Relaxed structures: P-3m1 TiSe2(0001) on F-43m CdS(110)

12 cells of TiSe2(0001) on 5 of CdS(110), with [1-210] along [1-11]; the film is strained by −2.6% and −4.6% in the plane and +2.4% along its normal. The learned potential PET-MAD placed the film on the substrate, for up to three pairs of terminations. DFT then relaxed up to 6 Å on each side of the interface, with the rest of the substrate held and the rest of the film rigid, and the same atoms of each slab alone.

The interface (55 Cd, 55 S, 48 Se and 24 Ti atoms), relaxed in r2SCAN+rVV10:
182
Lattice="-8.2902 5.862 0 -4.1451 -11.7241 0 0 0 48" pbc="T T F"
S -6.21 -10.134 7.42
S -10.355 -4.272 7.42
S -6.21 -4.272 7.42
S -2.065 -4.272 7.42
S -6.21 1.59 7.42
Cd -4.138 -11.281 8.068
Cd -8.283 -5.42 8.068
Cd -4.138 -5.42 8.068
Cd -8.283 0.443 8.068
Cd -4.138 0.443 8.068
Cd -6.213 -8.759 9.517
Cd -10.358 -2.898 9.517
Cd -6.213 -2.898 9.517
Cd -2.067 -2.898 9.517
Cd -6.213 2.964 9.517
S -8.285 -7.306 9.685
S -4.14 -7.306 9.685
S -8.285 -1.444 9.685
S -4.14 -1.444 9.685
S -8.285 4.418 9.685
S -6.214 -10.213 11.657
S -10.359 -4.351 11.657
S -6.214 -4.351 11.657
S -2.069 -4.351 11.657
S -6.214 1.511 11.657
Cd -4.142 -11.676 11.751
Cd -8.287 -5.814 11.751
Cd -4.142 -5.814 11.751
Cd -8.287 0.048 11.751
Cd -4.142 0.048 11.751
Cd -6.218 -8.793 13.761
S -8.29 -7.328 13.761
S -4.145 -7.328 13.761
Cd -10.363 -2.931 13.761
Cd -6.218 -2.931 13.761
Cd -2.072 -2.931 13.761
S -8.29 -1.466 13.761
S -4.145 -1.466 13.761
Cd -6.218 2.931 13.761
S -8.29 4.396 13.761
Cd -8.29 -5.862 15.834
Cd -4.145 -5.862 15.834
S -10.363 -4.396 15.834
S -6.218 -4.397 15.834
S -2.072 -4.396 15.834
Cd -8.29 0 15.834
Cd -4.145 0 15.834
Cd 0 0 15.834
S -6.218 1.466 15.834
S -2.072 1.465 15.834
Cd -6.218 -8.793 17.906
S -8.29 -7.328 17.906
S -4.145 -7.328 17.906
Cd -10.363 -2.931 17.906
Cd -6.218 -2.931 17.906
Cd -2.072 -2.931 17.906
S -8.29 -1.466 17.906
S -4.145 -1.466 17.906
Cd -6.218 2.931 17.906
S -8.29 4.396 17.906
Cd -8.29 -5.862 19.979
Cd -4.145 -5.862 19.979
S -10.363 -4.396 19.979
S -6.218 -4.397 19.979
S -2.072 -4.396 19.979
Cd -8.29 0 19.979
Cd -4.145 0 19.979
Cd 0 0 19.979
S -6.218 1.466 19.979
S -2.072 1.465 19.979
Cd -6.218 -8.793 22.052
S -8.29 -7.328 22.052
S -4.145 -7.328 22.052
Cd -10.363 -2.931 22.052
Cd -6.218 -2.931 22.052
Cd -2.072 -2.931 22.052
S -8.29 -1.466 22.052
S -4.145 -1.466 22.052
Cd -6.218 2.931 22.052
S -8.29 4.396 22.052
Cd -4.149 -11.702 24.089
S -6.216 -10.228 24.138
Cd -4.151 -5.854 24.106
Cd -8.302 -5.844 24.092
S -10.37 -4.373 24.137
S -6.223 -4.387 24.121
S -2.077 -4.389 24.119
Cd -8.289 0.018 24.089
Cd -4.144 0.034 24.081
S -6.222 1.488 24.131
S -4.149 -1.454 26.146
S -8.299 -7.317 26.173
S -4.154 -7.302 26.2
Cd -10.388 -2.922 26.249
Cd -6.21 -2.923 26.215
Cd -2.091 -2.927 26.21
S -8.301 -1.477 26.151
Cd -6.22 2.933 26.246
S -8.296 4.391 26.154
Cd -6.219 -8.776 26.25
Cd -8.319 0.351 27.838
Cd -4.157 -11.38 27.855
Cd -8.304 -5.479 27.858
Cd -4.137 0.34 27.876
Cd -4.15 -5.533 27.974
S -6.222 -4.26 28.331
S -2.081 -4.251 28.334
S -6.23 1.542 28.331
S -6.22 -10.142 28.352
S -10.387 -4.27 28.366
Se -4.711 -9.623 31.397
Se -7.502 -7.669 31.381
Se -4.376 -6.204 31.356
Se -10.239 -5.727 31.439
Se -7.168 -4.244 31.438
Se -4.042 -2.788 31.371
Se -9.89 -2.298 31.411
Se -0.911 -1.323 31.375
Se -6.806 -0.831 31.401
Se -3.713 0.631 31.387
Se -9.535 1.118 31.443
Se -6.45 2.601 31.45
Ti -6.679 -9.459 32.948
Ti -2.895 -1.162 32.944
Ti -3.569 -8.003 32.961
Ti -9.457 -7.519 33.021
Ti -6.35 -6.04 32.956
Ti -12.218 -5.558 32.974
Ti -3.222 -4.572 32.952
Ti -9.115 -4.097 33.015
Ti -6 -2.632 32.974
Ti -8.761 -0.68 33.015
Ti -5.661 0.797 32.992
Ti -8.412 2.746 32.997
Se -5.543 -7.842 34.519
Se -2.453 -6.374 34.543
Se -5.188 -4.432 34.526
Se -2.102 -2.951 34.534
Se -4.843 -1.01 34.538
Se -1.752 0.459 34.52
Se -8.292 -5.892 34.567
Se -11.081 -3.928 34.555
Se -7.949 -2.467 34.572
Se -7.612 0.951 34.572
Se -4.485 2.405 34.553
Se -7.28 4.38 34.572
Se -4.763 -9.652 37.623
Se -7.526 -7.698 37.623
Se -4.417 -6.233 37.623
Se -10.29 -5.744 37.623
Se -7.181 -4.279 37.623
Se -4.072 -2.813 37.623
Se -9.944 -2.325 37.623
Se -0.963 -1.347 37.623
Se -6.835 -0.859 37.623
Se -3.727 0.606 37.623
Se -9.599 1.095 37.623
Se -6.49 2.56 37.623
Ti -6.727 -9.507 39.191
Ti -3.618 -8.042 39.191
Ti -9.49 -7.553 39.191
Ti -6.381 -6.088 39.191
Ti -12.254 -5.599 39.191
Ti -3.272 -4.622 39.191
Ti -9.145 -4.134 39.191
Ti -6.036 -2.668 39.191
Ti -2.927 -1.203 39.191
Ti -8.799 -0.714 39.191
Ti -5.69 0.751 39.191
Ti -8.454 2.705 39.191
Se -5.578 -7.877 40.758
Se -2.47 -6.411 40.758
Se -8.342 -5.923 40.758
Se -5.233 -4.457 40.758
Se -11.105 -3.969 40.758
Se -2.124 -2.992 40.758
Se -7.996 -2.503 40.758
Se -4.888 -1.038 40.758
Se -1.779 0.428 40.758
Se -7.651 0.916 40.758
Se -4.542 2.382 40.758
Se -7.305 4.336 40.758

The strained slab of P-3m1 TiSe2(0001) alone (48 Se and 24 Ti atoms), relaxed in r2SCAN+rVV10:
72
Lattice="-8.2902 5.862 0 -4.1451 -11.7241 0 0 0 22.4" pbc="T T F"
Se -4.718 -9.602 6.462
Se -7.481 -7.648 6.462
Se -4.372 -6.183 6.462
Se -10.245 -5.694 6.462
Se -7.136 -4.229 6.462
Se -4.027 -2.763 6.461
Se -9.899 -2.275 6.462
Se -0.918 -1.298 6.462
Se -6.79 -0.809 6.462
Se -3.681 0.656 6.462
Se -9.553 1.145 6.462
Se -6.444 2.61 6.462
Ti -6.685 -9.445 8.039
Ti -3.576 -7.978 8.039
Ti -9.449 -7.491 8.039
Ti -6.341 -6.025 8.039
Ti -12.21 -5.536 8.039
Ti -3.231 -4.559 8.039
Ti -9.103 -4.07 8.04
Ti -5.993 -2.605 8.039
Ti -2.885 -1.139 8.039
Ti -8.757 -0.652 8.039
Ti -5.649 0.814 8.039
Ti -8.414 2.768 8.039
Se -5.534 -7.821 9.607
Se -2.426 -6.356 9.607
Se -8.297 -5.867 9.607
Se -5.188 -4.402 9.606
Se -11.061 -3.914 9.607
Se -2.08 -2.936 9.607
Se -7.952 -2.448 9.607
Se -4.843 -0.982 9.607
Se -1.735 0.483 9.607
Se -7.607 0.972 9.607
Se -4.498 2.437 9.607
Se -7.261 4.391 9.607
Se -4.735 -9.616 12.681
Se -7.499 -7.662 12.681
Se -4.39 -6.197 12.681
Se -10.262 -5.708 12.681
Se -7.153 -4.243 12.681
Se -4.045 -2.777 12.681
Se -9.917 -2.289 12.681
Se -0.936 -1.312 12.681
Se -6.808 -0.823 12.681
Se -3.699 0.642 12.681
Se -9.571 1.131 12.681
Se -6.463 2.596 12.681
Ti -6.699 -9.471 14.248
Ti -3.591 -8.006 14.248
Ti -9.463 -7.517 14.248
Ti -6.354 -6.052 14.248
Ti -12.226 -5.563 14.248
Ti -3.245 -4.586 14.248
Ti -9.117 -4.098 14.248
Ti -6.009 -2.632 14.248
Ti -2.9 -1.167 14.248
Ti -8.772 -0.678 14.248
Ti -5.663 0.787 14.248
Ti -8.427 2.741 14.248
Se -5.551 -7.841 15.815
Se -2.442 -6.376 15.815
Se -8.315 -5.887 15.815
Se -5.206 -4.422 15.815
Se -11.078 -3.933 15.815
Se -2.097 -2.956 15.815
Se -7.969 -2.468 15.815
Se -4.86 -1.002 15.815
Se -1.752 0.463 15.815
Se -7.624 0.952 15.815
Se -4.515 2.417 15.815
Se -7.278 4.371 15.815
